Relaxed structures: P-3m1 Nd2O2S(0001) on I-42d CuInS2(101)

8 cells of Nd2O2S(0001) on 3 of CuInS2(101), with [1-100] along [11-1]; the film is strained by −1.1% and −4.8% in the plane and +2.9% along its normal. The learned potential PET-MAD placed the film on the substrate, for up to three pairs of terminations. DFT then relaxed up to 6 Å on each side of the interface, with the rest of the substrate held and the rest of the film rigid, and the same atoms of each slab alone.

The interface (30 Cu, 30 In, 48 Nd, 48 O and 84 S atoms), relaxed in r2SCAN+rVV10:
240
Lattice="-2.7485 6.1944 0 -13.7427 -6.1944 0 0 0 60.48" pbc="T T F"
S -12.278 -4.136 7.598
S -9.529 2.058 7.598
S -4.032 2.058 7.598
Cu -13.749 -5.532 8.235
Cu -11 0.662 8.235
Cu -5.503 0.662 8.235
Cu -13.433 -2.775 8.886
Cu -7.936 -2.775 8.886
Cu -5.187 3.42 8.886
S -12.501 -0.626 9.065
S -7.004 -0.626 9.065
S -1.507 -0.626 9.065
In -11.098 -4.754 9.646
In -8.35 1.441 9.646
In -2.853 1.441 9.646
S -15.016 -2.957 10.43
S -9.519 -2.957 10.43
S -6.77 3.237 10.43
In -10.993 -1.04 11.014
In -5.496 -1.04 11.014
In -2.747 5.154 11.014
S -12.349 -5.336 11.754
S -9.6 0.859 11.754
S -4.103 0.859 11.754
Cu -13.73 -3.565 12.236
Cu -8.233 -3.566 12.236
Cu -5.484 2.629 12.236
S -12.528 -1.709 12.848
S -7.031 -1.709 12.848
S -4.282 4.486 12.848
Cu -13.743 0.145 13.464
Cu -8.246 0.145 13.464
Cu -2.749 0.145 13.464
S -9.62 -4.267 13.937
S -6.871 1.927 13.937
S -1.374 1.927 13.937
In -10.994 -2.343 14.695
In -5.497 -2.343 14.695
In -2.749 3.852 14.695
S -14.957 -0.489 15.311
S -9.46 -0.489 15.311
S -3.963 -0.489 15.311
In -13.743 -4.83 15.927
In -10.994 1.364 15.927
In -5.497 1.364 15.927
S -12.368 -2.906 16.686
S -6.871 -2.906 16.686
S -4.123 3.289 16.686
Cu -13.743 -1.123 17.159
Cu -8.246 -1.123 17.159
Cu -2.748 -1.123 17.159
S -12.528 0.73 17.774
S -7.031 0.73 17.774
S -1.534 0.73 17.774
Cu -10.994 -3.611 18.39
Cu -8.246 2.584 18.39
Cu -2.749 2.584 18.39
S -15.117 -1.828 18.863
S -9.62 -1.828 18.863
S -4.123 -1.828 18.863
In -13.743 -6.098 19.622
In -10.994 0.097 19.622
In -5.497 0.096 19.622
S -12.209 -4.244 20.238
S -9.46 1.95 20.238
S -3.963 1.95 20.238
In -13.743 -2.391 20.853
In -8.246 -2.391 20.853
In -5.497 3.803 20.853
S -12.368 -0.467 21.612
S -6.871 -0.467 21.612
S -1.374 -0.467 21.612
Cu -10.994 -4.878 22.085
Cu -8.246 1.316 22.085
Cu -2.749 1.316 22.085
S -9.78 -3.025 22.701
S -7.031 3.17 22.701
S -1.534 3.17 22.701
Cu -10.994 -1.171 23.317
Cu -5.497 -1.171 23.317
Cu -2.749 5.023 23.317
S -15.117 0.611 23.789
S -9.62 0.611 23.789
S -4.123 0.611 23.789
In -13.743 -3.659 24.548
In -8.246 -3.659 24.548
In -5.497 2.536 24.548
S -12.209 -1.805 25.164
S -6.712 -1.805 25.164
S -3.963 4.389 25.164
In -13.743 0.048 25.78
In -8.246 0.048 25.78
In -2.749 0.048 25.78
S -1.372 1.976 26.531
S -9.632 -4.214 26.57
S -6.88 1.949 26.551
Cu -2.739 3.793 27.014
Cu -5.608 -2.523 27.111
Cu -11.012 -2.412 27.064
S -4.236 -0.7 27.578
S -15.307 -0.522 27.6
S -9.769 -0.542 27.623
Cu -5.61 1.016 28.234
Cu -13.78 -4.858 28.31
Cu -11.11 1.265 28.374
S -4.161 2.81 28.55
S -12.508 -2.97 28.743
S -9.624 2.951 28.924
In -5.311 4.853 29.327
In -8.166 -1.189 29.466
In -13.774 -0.921 29.527
In -2.14 2.424 29.832
S -0.984 0.343 30.184
S -6.588 0.544 30.248
S -12.453 0.967 30.32
In -11.123 -3.267 30.807
In -7.934 2.489 30.798
S -10.049 -1.106 30.992
S -4.183 -1.542 31.075
S -15.149 -2.018 31.263
O -11.524 -3.173 32.937
O -7.833 2.309 32.986
O -1.179 1.602 33.35
O -4.248 3.93 33.333
O -7.941 -1.525 33.372
O -4.567 0.142 33.446
O -11.069 0.861 33.417
O -14.487 -0.633 33.477
Nd -13.695 -2.764 33.878
Nd -10.162 -1.186 33.857
Nd -6.75 0.323 33.869
Nd -6.414 4.255 33.873
Nd -2.993 5.771 33.864
Nd -13.249 1.096 34.004
Nd -3.335 1.928 34.035
Nd -9.882 2.661 34.075
S -12.723 -4.783 35.875
S -9.329 -3.242 35.902
S -5.831 -1.723 35.895
S -12.338 -0.993 35.87
S -2.399 -0.191 35.894
S -8.912 0.582 35.879
S -5.573 2.166 35.874
S -2.062 3.722 35.904
Nd -11.474 -3.009 37.848
Nd -8.026 -1.457 37.85
Nd -14.557 -0.684 37.835
Nd -4.59 0.09 37.838
Nd -11.121 0.856 37.844
Nd -1.157 1.638 37.837
Nd -7.684 2.414 37.848
Nd -4.252 3.963 37.838
O -13.658 -2.724 38.498
O -10.222 -1.175 38.498
O -6.787 0.373 38.498
O -13.314 1.147 38.498
O -3.351 1.922 38.498
O -9.879 2.696 38.498
O -6.443 4.245 38.498
O -3.007 5.793 38.498
O -11.453 -3.025 40.261
O -8.018 -1.477 40.261
O -14.546 -0.702 40.261
O -4.582 0.072 40.261
O -11.11 0.846 40.261
O -1.146 1.621 40.261
O -7.674 2.395 40.261
O -4.238 3.943 40.261
Nd -13.645 -2.742 40.921
Nd -10.21 -1.193 40.921
Nd -6.774 0.356 40.921
Nd -13.302 1.13 40.921
Nd -3.338 1.904 40.921
Nd -9.866 2.678 40.921
Nd -6.43 4.227 40.921
Nd -2.995 5.776 40.921
S -12.727 -4.811 42.883
S -9.291 -3.262 42.883
S -5.855 -1.713 42.883
S -12.383 -0.939 42.883
S -2.42 -0.165 42.883
S -8.947 0.61 42.883
S -5.512 2.158 42.883
S -2.076 3.707 42.883
Nd -11.465 -3.008 44.846
Nd -8.03 -1.459 44.846
Nd -14.557 -0.685 44.846
Nd -4.594 0.089 44.846
Nd -11.122 0.864 44.846
Nd -1.158 1.638 44.846
Nd -7.686 2.412 44.846
Nd -4.251 3.961 44.846
O -13.658 -2.724 45.506
O -10.222 -1.175 45.506
O -6.787 0.373 45.506
O -13.314 1.147 45.506
O -3.351 1.922 45.506
O -9.879 2.696 45.506
O -6.443 4.245 45.506
O -3.007 5.793 45.506
O -11.453 -3.025 47.269
O -8.018 -1.477 47.269
O -14.546 -0.702 47.269
O -4.582 0.072 47.269
O -11.11 0.846 47.269
O -1.146 1.621 47.269
O -7.674 2.395 47.269
O -4.238 3.943 47.269
Nd -13.652 -2.74 47.986
Nd -10.216 -1.192 47.986
Nd -6.78 0.357 47.986
Nd -13.308 1.131 47.986
Nd -3.345 1.906 47.986
Nd -9.873 2.68 47.986
Nd -6.437 4.229 47.986
Nd -3.001 5.777 47.986
S -12.741 -4.794 49.999
S -9.305 -3.245 49.999
S -5.869 -1.697 49.999
S -12.397 -0.922 49.999
S -2.434 -0.148 49.999
S -8.961 0.626 49.999
S -5.526 2.175 49.999
S -2.09 3.723 49.999
Nd -11.485 -2.987 52.025
Nd -8.049 -1.439 52.025
Nd -14.577 -0.665 52.025
Nd -4.613 0.11 52.025
Nd -11.141 0.884 52.025
Nd -1.178 1.658 52.025
Nd -7.705 2.433 52.025
Nd -4.27 3.981 52.025
O -13.674 -2.709 52.688
O -10.239 -1.161 52.688
O -6.803 0.388 52.688
O -13.331 1.162 52.688
O -3.367 1.936 52.688
O -9.895 2.711 52.688
O -6.459 4.259 52.688
O -3.024 5.808 52.688

The strained slab of P-3m1 Nd2O2S(0001) alone (48 Nd, 48 O and 24 S atoms), relaxed in r2SCAN+rVV10:
120
Lattice="-2.7485 6.1944 0 -13.7427 -6.1944 0 0 0 33.6" pbc="T T F"
O -11.461 -3.049 7.192
O -8.026 -1.5 7.192
O -14.553 -0.726 7.191
O -4.59 0.048 7.191
O -11.118 0.823 7.191
O -1.154 1.597 7.191
O -7.682 2.371 7.192
O -4.246 3.92 7.191
Nd -13.65 -2.771 7.842
Nd -10.215 -1.223 7.842
Nd -6.779 0.326 7.842
Nd -13.307 1.1 7.842
Nd -3.343 1.875 7.842
Nd -9.871 2.649 7.842
Nd -6.435 4.197 7.842
Nd -3 5.746 7.842
S -12.736 -4.833 9.799
S -9.3 -3.285 9.799
S -5.865 -1.736 9.799
S -12.393 -0.962 9.799
S -2.429 -0.188 9.799
S -8.957 0.587 9.799
S -5.521 2.135 9.799
S -2.086 3.684 9.799
Nd -11.48 -3.023 11.754
Nd -8.044 -1.474 11.754
Nd -14.572 -0.7 11.754
Nd -4.608 0.074 11.754
Nd -11.136 0.849 11.754
Nd -1.173 1.623 11.754
Nd -7.7 2.397 11.754
Nd -4.265 3.946 11.754
O -13.672 -2.739 12.413
O -10.237 -1.19 12.413
O -6.801 0.358 12.413
O -13.329 1.132 12.413
O -3.365 1.907 12.413
O -9.893 2.681 12.413
O -6.457 4.23 12.413
O -3.022 5.778 12.413
O -11.468 -3.04 14.176
O -8.032 -1.492 14.176
O -14.56 -0.717 14.176
O -4.596 0.057 14.176
O -11.124 0.831 14.176
O -1.161 1.605 14.176
O -7.689 2.38 14.176
O -4.253 3.928 14.176
Nd -13.66 -2.757 14.836
Nd -10.224 -1.208 14.836
Nd -6.788 0.34 14.836
Nd -13.316 1.115 14.836
Nd -3.353 1.889 14.836
Nd -9.88 2.663 14.836
Nd -6.445 4.212 14.836
Nd -3.009 5.76 14.836
S -12.741 -4.826 16.798
S -9.305 -3.277 16.798
S -5.87 -1.728 16.798
S -12.397 -0.954 16.798
S -2.434 -0.18 16.798
S -8.962 0.594 16.798
S -5.526 2.143 16.798
S -2.09 3.692 16.798
Nd -11.48 -3.023 18.761
Nd -8.044 -1.474 18.761
Nd -14.572 -0.7 18.761
Nd -4.608 0.074 18.761
Nd -11.136 0.848 18.761
Nd -1.173 1.623 18.761
Nd -7.701 2.397 18.761
Nd -4.265 3.946 18.761
O -13.672 -2.739 19.421
O -10.237 -1.19 19.421
O -6.801 0.358 19.421
O -13.329 1.132 19.421
O -3.365 1.907 19.421
O -9.893 2.681 19.421
O -6.457 4.23 19.421
O -3.022 5.778 19.421
O -11.468 -3.04 21.184
O -8.032 -1.492 21.184
O -14.56 -0.717 21.184
O -4.596 0.057 21.184
O -11.124 0.831 21.184
O -1.161 1.605 21.184
O -7.689 2.38 21.184
O -4.253 3.928 21.184
Nd -13.666 -2.755 21.9
Nd -10.231 -1.207 21.9
Nd -6.795 0.342 21.9
Nd -13.323 1.116 21.9
Nd -3.359 1.891 21.9
Nd -9.887 2.665 21.9
Nd -6.451 4.213 21.9
Nd -3.016 5.762 21.9
S -12.755 -4.809 23.914
S -9.319 -3.26 23.914
S -5.884 -1.712 23.914
S -12.411 -0.937 23.914
S -2.448 -0.163 23.914
S -8.976 0.611 23.914
S -5.54 2.16 23.914
S -2.104 3.708 23.914
Nd -11.499 -3.003 25.939
Nd -8.063 -1.454 25.939
Nd -14.591 -0.68 25.939
Nd -4.628 0.095 25.939
Nd -11.155 0.869 25.939
Nd -1.192 1.643 25.939
Nd -7.72 2.418 25.939
Nd -4.284 3.966 25.939
O -13.689 -2.725 26.603
O -10.253 -1.176 26.603
O -6.817 0.373 26.603
O -13.345 1.147 26.603
O -3.382 1.921 26.603
O -9.91 2.696 26.603
O -6.474 4.244 26.603
O -3.038 5.793 26.603

The interface (30 Cu, 30 In, 48 Nd, 48 O and 84 S atoms), relaxed in r2SCAN+rVV10:
240
Lattice="-2.7485 6.1944 0 -13.7427 -6.1944 0 0 0 60.48" pbc="T T F"
S -12.39 -0.529 7.511
S -6.893 -0.529 7.511
S -1.396 -0.528 7.511
S -14.881 -2.906 8.711
S -9.383 -2.906 8.711
S -6.635 3.288 8.711
In -13.353 1.217 8.795
In -7.856 1.217 8.795
In -2.358 1.217 8.795
In -10.977 -1.175 9.376
In -5.48 -1.175 9.376
In -2.731 5.019 9.376
S -12.477 -5.368 10.293
S -9.729 0.827 10.293
S -4.232 0.827 10.293
Cu -13.845 -3.522 10.651
Cu -8.348 -3.522 10.651
Cu -5.6 2.672 10.651
S -12.506 -1.733 11.295
S -7.009 -1.733 11.295
S -4.26 4.461 11.295
Cu -13.725 0.115 11.897
Cu -8.227 0.115 11.897
Cu -2.73 0.115 11.897
S -9.634 -4.272 12.407
S -6.885 1.922 12.407
S -1.388 1.922 12.407
In -10.994 -2.343 13.155
In -5.497 -2.343 13.155
In -2.749 3.852 13.155
S -14.957 -0.489 13.771
S -9.46 -0.489 13.771
S -3.963 -0.489 13.771
In -13.743 -4.83 14.386
In -10.994 1.364 14.386
In -5.497 1.364 14.386
S -12.368 -2.906 15.145
S -6.871 -2.906 15.145
S -4.123 3.289 15.145
Cu -13.743 -1.123 15.618
Cu -8.246 -1.123 15.618
Cu -2.748 -1.123 15.618
S -12.528 0.73 16.234
S -7.031 0.73 16.234
S -1.534 0.73 16.234
Cu -10.994 -3.611 16.85
Cu -8.246 2.584 16.85
Cu -2.749 2.584 16.85
S -15.117 -1.828 17.322
S -9.62 -1.828 17.322
S -4.123 -1.828 17.322
In -13.743 -6.098 18.081
In -10.994 0.097 18.081
In -5.497 0.096 18.081
S -12.209 -4.244 18.697
S -9.46 1.95 18.697
S -3.963 1.95 18.697
In -13.743 -2.391 19.313
In -8.246 -2.391 19.313
In -5.497 3.803 19.313
S -12.368 -0.467 20.071
S -6.871 -0.467 20.071
S -1.374 -0.467 20.071
Cu -10.994 -4.878 20.544
Cu -8.246 1.316 20.544
Cu -2.749 1.316 20.544
S -9.78 -3.025 21.16
S -7.031 3.17 21.16
S -1.534 3.17 21.16
Cu -10.994 -1.171 21.776
Cu -5.497 -1.171 21.776
Cu -2.749 5.023 21.776
S -15.117 0.611 22.249
S -9.62 0.611 22.249
S -4.123 0.611 22.249
In -13.743 -3.659 23.007
In -8.246 -3.659 23.007
In -5.497 2.536 23.007
S -12.209 -1.805 23.623
S -6.712 -1.805 23.623
S -3.963 4.389 23.623
In -13.743 0.048 24.239
In -8.246 0.048 24.239
In -2.749 0.048 24.239
S -9.62 -4.222 24.998
S -6.871 1.973 24.998
S -1.374 1.973 24.998
Cu -10.994 -2.439 25.471
Cu -5.497 -2.439 25.471
Cu -2.749 3.755 25.471
S -15.277 -0.586 26.086
S -9.78 -0.586 26.086
S -4.282 -0.586 26.086
Cu -13.694 -4.889 26.67
Cu -5.537 1.239 26.723
Cu -10.928 1.324 26.686
S -4.142 3.027 27.124
S -12.347 -3.117 27.198
S -9.538 3.071 27.243
In -13.728 -1.197 27.913
In -8.248 -1.245 27.941
In -5.52 4.91 27.937
S -1.249 0.617 28.437
S -12.286 0.735 28.455
S -6.748 0.632 28.587
In -2.812 2.441 29.131
In -11.032 -3.641 29.275
In -8.236 2.516 29.357
S -15.186 -1.787 29.884
S -9.717 -1.612 29.947
Cu -13.45 -5.922 29.951
Cu -5.118 0.088 29.967
Cu -10.731 0.37 29.974
S -6.7 4.376 30.088
Cu -13.764 -3.136 30.742
S -4.072 1.726 31.033
S -9.862 2.067 31.077
S -12.261 -4.569 31.192
Cu -8.241 -2.214 31.487
Cu -5.094 3.7 31.459
O -4.384 4.085 33.247
O -8.084 -1.45 33.26
O -1.218 1.7 33.401
O -11.519 -2.88 33.533
O -14.648 -0.669 33.455
O -4.703 0.091 33.499
O -11.25 0.864 33.49
O -7.684 2.451 33.495
Nd -3.417 1.948 33.936
Nd -13.421 1.202 34.03
Nd -9.911 2.658 34.032
Nd -3.072 5.867 34.04
Nd -13.726 -2.666 34.098
Nd -10.297 -1.122 34.105
Nd -6.847 0.411 34.084
Nd -6.545 4.3 34.158
S -12.819 -4.752 36.018
S -9.353 -3.196 36.008
S -5.979 -1.661 36.024
S -12.477 -0.858 36.039
S -2.494 -0.08 36.002
S -9.014 0.664 36.021
S -5.566 2.221 36.007
S -2.202 3.766 35.982
Nd -11.554 -2.932 37.963
Nd -8.123 -1.392 37.976
Nd -14.649 -0.612 37.964
Nd -4.684 0.165 37.968
Nd -11.216 0.938 37.969
Nd -1.249 1.714 37.966
Nd -7.774 2.485 37.973
Nd -4.338 4.035 37.966
O -13.749 -2.651 38.623
O -10.313 -1.102 38.623
O -6.877 0.447 38.623
O -13.405 1.221 38.623
O -3.442 1.995 38.623
O -9.969 2.769 38.623
O -6.534 4.318 38.623
O -3.098 5.867 38.623
O -11.544 -2.952 40.387
O -8.108 -1.403 40.387
O -14.636 -0.629 40.387
O -4.673 0.145 40.387
O -11.201 0.92 40.387
O -1.237 1.694 40.387
O -7.765 2.468 40.387
O -4.329 4.017 40.387
Nd -13.736 -2.668 41.047
Nd -10.3 -1.12 41.047
Nd -6.864 0.429 41.047
Nd -13.392 1.203 41.047
Nd -3.429 1.977 41.047
Nd -9.957 2.752 41.047
Nd -6.521 4.3 41.047
Nd -3.085 5.849 41.047
S -12.817 -4.737 43.009
S -9.382 -3.189 43.009
S -5.946 -1.64 43.009
S -12.474 -0.866 43.009
S -2.51 -0.091 43.009
S -9.038 0.683 43.009
S -5.602 2.231 43.009
S -2.167 3.78 43.009
Nd -11.556 -2.935 44.972
Nd -8.12 -1.386 44.972
Nd -14.648 -0.612 44.972
Nd -4.685 0.163 44.972
Nd -11.213 0.937 44.972
Nd -1.249 1.711 44.972
Nd -7.777 2.485 44.972
Nd -4.341 4.034 44.972
O -13.749 -2.651 45.631
O -10.313 -1.102 45.631
O -6.877 0.447 45.631
O -13.405 1.221 45.631
O -3.442 1.995 45.631
O -9.969 2.769 45.631
O -6.534 4.318 45.631
O -3.098 5.867 45.631
O -11.544 -2.952 47.395
O -8.108 -1.403 47.395
O -14.636 -0.629 47.395
O -4.673 0.145 47.395
O -11.201 0.92 47.395
O -1.237 1.694 47.395
O -7.765 2.468 47.395
O -4.329 4.017 47.395
Nd -13.742 -2.667 48.111
Nd -10.307 -1.118 48.111
Nd -6.871 0.43 48.111
Nd -13.399 1.205 48.111
Nd -3.435 1.979 48.111
Nd -9.963 2.753 48.111
Nd -6.528 4.302 48.111
Nd -3.092 5.851 48.111
S -12.831 -4.721 50.124
S -9.396 -3.172 50.124
S -5.96 -1.623 50.124
S -12.488 -0.849 50.124
S -2.524 -0.075 50.124
S -9.052 0.7 50.124
S -5.616 2.248 50.124
S -2.181 3.797 50.124
Nd -11.575 -2.914 52.15
Nd -8.14 -1.366 52.15
Nd -14.667 -0.591 52.15
Nd -4.704 0.183 52.15
Nd -11.232 0.957 52.15
Nd -1.268 1.732 52.15
Nd -7.796 2.506 52.15
Nd -4.36 4.054 52.15
O -13.765 -2.636 52.813
O -10.329 -1.087 52.813
O -6.894 0.461 52.813
O -13.421 1.235 52.813
O -3.458 2.01 52.813
O -9.986 2.784 52.813
O -6.55 4.332 52.813
O -3.115 5.881 52.813
